Relaxed surfaces of Fe10AlB3 (Fm-3m)

Miller indices refer to the conventional cell with roughly a = 10.6 Å. A slab's termination, or an adsorbate's site, needn't be the most stable one. Unless it was free, the lattice is the bulk crystal's, which may come from another functional.

A (111) slab (4 Al, 12 B and 40 Fe atoms, net moment 87.5 μB), relaxed in RPBE with the first 28 atoms held:
56
Lattice="7.5626 0 0 -3.7813 6.5494 0 0 0 25.5332" pbc="T T F"
Fe 2.573 0.011 5.874
Fe 4.99 0.011 5.874
Fe 1.296 2.223 5.874
Fe 6.266 2.223 5.874
Fe 2.505 4.316 5.874
Fe 5.058 4.316 5.874
Al 0 4.366 6.611
Fe 3.781 2.183 6.702
B 2.093 1.208 7.541
B 5.47 1.208 7.541
B 3.781 4.133 7.541
Fe 0 1.46 7.882
Fe -2.517 5.82 7.882
Fe 2.517 5.82 7.882
Fe 3.781 0.055 8.177
Fe 1.938 3.247 8.177
Fe 5.625 3.247 8.177
Fe 2.041 1.179 9.618
Fe 5.521 1.179 9.618
Fe 3.781 4.192 9.618
Fe 0 2.895 9.914
Fe -1.274 5.102 9.914
Fe 1.274 5.102 9.914
B 3.781 0.212 10.302
B 2.074 3.169 10.302
B 5.489 3.169 10.302
Al 0 0 10.451
Fe 3.781 2.183 11.038
Fe 2.501 0.029 11.995
Fe 5.062 0.029 11.995
Fe 1.275 2.152 11.995
Fe 6.287 2.152 11.995
Fe 2.556 4.369 11.995
Fe 5.007 4.369 11.995
Fe 0 0 12.962
Al 3.781 2.183 13.535
B 0 1.971 13.707
B -2.074 5.564 13.707
B 2.074 5.564 13.707
Fe -1.297 3.617 14.045
Fe 1.297 3.617 14.045
Fe 0 5.864 14.045
Fe 1.74 1.005 14.387
Fe 5.823 1.005 14.387
Fe 3.781 4.54 14.387
Fe 0 1.973 15.817
Fe -2.072 5.563 15.817
Fe 2.072 5.563 15.817
Fe 3.781 0.706 16.092
Fe 2.502 2.922 16.092
Fe 5.061 2.922 16.092
Al 0 4.366 16.273
B 1.707 0.985 16.495
B 5.856 0.985 16.495
B 3.781 4.579 16.495
Fe 0 0 17.257

A (111) slab with O added as an adsorbate (4 Al, 12 B, 40 Fe and 1 O atoms, net moment 86.8 μB), relaxed in RPBE with the first 28 atoms held:
57
Lattice="7.5626 0 0 -3.7813 6.5494 0 0 0 25.5332" pbc="T T F"
Fe 0 0 5.79
B 1.707 0.986 6.548
B 5.855 0.986 6.548
B 3.781 4.578 6.548
Al 0 4.366 6.763
Fe 3.781 0.706 6.949
Fe 2.502 2.921 6.949
Fe 5.06 2.921 6.949
Fe 0 1.976 7.227
Fe -2.07 5.562 7.227
Fe 2.07 5.562 7.227
Fe 1.737 1.003 8.655
Fe 5.825 1.003 8.655
Fe 3.781 4.544 8.655
Fe -1.297 3.617 8.992
Fe 1.297 3.617 8.992
Fe 0 5.864 8.992
B 0 1.972 9.345
B -2.074 5.564 9.345
B 2.074 5.564 9.345
Al 3.781 2.183 9.495
Fe 0 0 10.082
Fe 2.507 0.024 11.038
Fe 5.055 0.024 11.038
Fe 1.274 2.16 11.038
Fe 6.289 2.16 11.038
Fe 2.548 4.366 11.038
Fe 5.015 4.366 11.038
Fe 3.781 2.182 11.968
Al 0 0.01 12.621
B 3.781 0.211 12.735
B 2.073 3.172 12.739
B 5.49 3.172 12.739
Fe 0 2.883 13.089
Fe -1.289 5.113 13.099
Fe 1.289 5.113 13.099
Fe 2.088 1.207 13.445
Fe 5.475 1.207 13.445
Fe 3.781 4.148 13.427
Fe 3.781 0.051 14.868
Fe 1.939 3.26 14.868
Fe 5.624 3.26 14.868
Fe 0 1.511 15.135
Fe -2.514 5.834 15.135
Fe 2.514 5.834 15.135
B 2.08 1.23 15.521
B 5.482 1.23 15.521
B 3.781 4.154 15.494
Fe 3.781 2.193 16.308
Al 0 4.347 16.311
Fe 2.488 4.264 17.148
Fe 5.075 4.264 17.148
Fe 1.27 2.163 17.233
Fe 6.293 2.163 17.233
Fe -1.194 6.539 17.155
Fe 1.194 6.539 17.155
O 0 1.832 18.442

A (111) slab (4 Al, 12 B and 40 Fe atoms, net moment 87.7 μB), relaxed in RPBE with the first 28 atoms held:
56
Lattice="7.5626 0 0 -3.7813 6.5494 0 0 0 25.5332" pbc="T T F"
Fe 0 0 5.79
B 1.707 0.986 6.548
B 5.855 0.986 6.548
B 3.781 4.578 6.548
Al 0 4.366 6.763
Fe 3.781 0.706 6.949
Fe 2.502 2.921 6.949
Fe 5.06 2.921 6.949
Fe 0 1.976 7.227
Fe -2.07 5.562 7.227
Fe 2.07 5.562 7.227
Fe 1.737 1.003 8.655
Fe 5.825 1.003 8.655
Fe 3.781 4.544 8.655
Fe -1.297 3.617 8.992
Fe 1.297 3.617 8.992
Fe 0 5.864 8.992
B 0 1.972 9.345
B -2.074 5.564 9.345
B 2.074 5.564 9.345
Al 3.781 2.183 9.495
Fe 0 0 10.082
Fe 2.507 0.024 11.038
Fe 5.055 0.024 11.038
Fe 1.274 2.16 11.038
Fe 6.289 2.16 11.038
Fe 2.548 4.366 11.038
Fe 5.015 4.366 11.038
Fe 3.781 2.183 11.963
Al 0 0 12.629
B 3.781 0.211 12.742
B 2.073 3.17 12.742
B 5.489 3.17 12.742
Fe 0 2.875 13.087
Fe -1.291 5.112 13.086
Fe 1.291 5.112 13.086
Fe 2.098 1.211 13.456
Fe 5.465 1.211 13.456
Fe 3.781 4.127 13.456
Fe -1.881 3.281 14.884
Fe 1.881 3.281 14.884
Fe 0 6.542 14.883
Fe -2.52 5.823 15.147
Fe 2.52 5.823 15.147
Fe 0 1.458 15.152
B 2.088 1.208 15.514
B 5.475 1.208 15.514
B 3.781 4.139 15.514
Fe 3.781 2.185 16.287
Al 0 4.367 16.595
Fe 2.572 0.018 17.179
Fe 4.991 0.018 17.179
Fe 1.301 2.221 17.18
Fe 6.261 2.221 17.18
Fe 2.51 4.316 17.18
Fe 5.052 4.316 17.18
